Relaxed surfaces of HfSiTe4 (Cmc21)

Miller indices refer to the conventional cell with roughly a = 4.0 Å, b = 15.9 Å, c = 10.8 Å. A slab's termination, or an adsorbate's site, needn't be the most stable one. Unless it was free, the lattice is the bulk crystal's, which may come from another functional.

A (010) slab (4 Hf, 4 Si and 16 Te atoms), relaxed in r2SCAN+rVV10:
24
Lattice="3.9611 0 0 0 10.904 0 0 0 30.3603" pbc="T T F"
Te 0 0.375 7.492
Te 0 8.841 8.735
Te 1.981 3.023 9.136
Hf 1.981 10.876 9.626
Te 1.981 6.324 10.684
Si 0 3.367 10.831
Si 1.981 8.815 11.457
Te 0 0.876 11.617
Hf 0 5.434 12.677
Te 0 8.472 13.149
Te 1.981 3.391 13.521
Te 1.981 5.797 14.837
Te 1.981 0.345 15.523
Te 1.981 8.843 16.839
Te 0 3.02 17.211
Hf 0 10.886 17.683
Te 0 6.328 18.743
Si 1.981 3.363 18.903
Si 0 8.819 19.53
Te 1.981 0.872 19.677
Hf 1.981 5.424 20.734
Te 1.981 8.475 21.224
Te 0 3.389 21.625
Te 0 5.827 22.868

A (010) slab (6 Hf, 6 Si and 24 Te atoms), relaxed in r2SCAN+rVV10 with the first 14 atoms held:
36
Lattice="3.9611 0 0 0 10.904 0 0 0 38.3149" pbc="T T F"
Te 1.981 5.808 14.906
Te 1.981 0.356 15.455
Te 1.981 8.822 16.808
Te 0 3.017 17.136
Hf 0 10.897 17.618
Te 0 6.314 18.68
Si 1.981 3.39 18.852
Si 0 8.842 19.463
Te 1.981 0.862 19.635
Hf 1.981 5.445 20.697
Te 1.981 8.469 21.179
Te 0 3.37 21.507
Te 0 5.808 22.86
Te 0 0.356 23.409
Te 0 0.394 7.528
Te 0 8.861 8.772
Te 1.981 3.044 9.176
Hf 1.981 10.896 9.662
Te 1.981 6.341 10.73
Si 0 3.392 10.871
Si 1.981 8.835 11.493
Te 0 0.897 11.651
Hf 0 5.458 12.728
Te 0 8.488 13.182
Te 1.981 3.415 13.555
Te 0 8.867 24.76
Te 1.981 3.036 25.133
Hf 1.981 0.006 25.587
Te 1.981 6.349 26.664
Si 0 3.383 26.822
Si 1.981 8.844 27.444
Te 0 0.889 27.585
Hf 0 5.444 28.653
Te 0 8.496 29.139
Te 1.981 3.409 29.543
Te 1.981 5.846 30.787
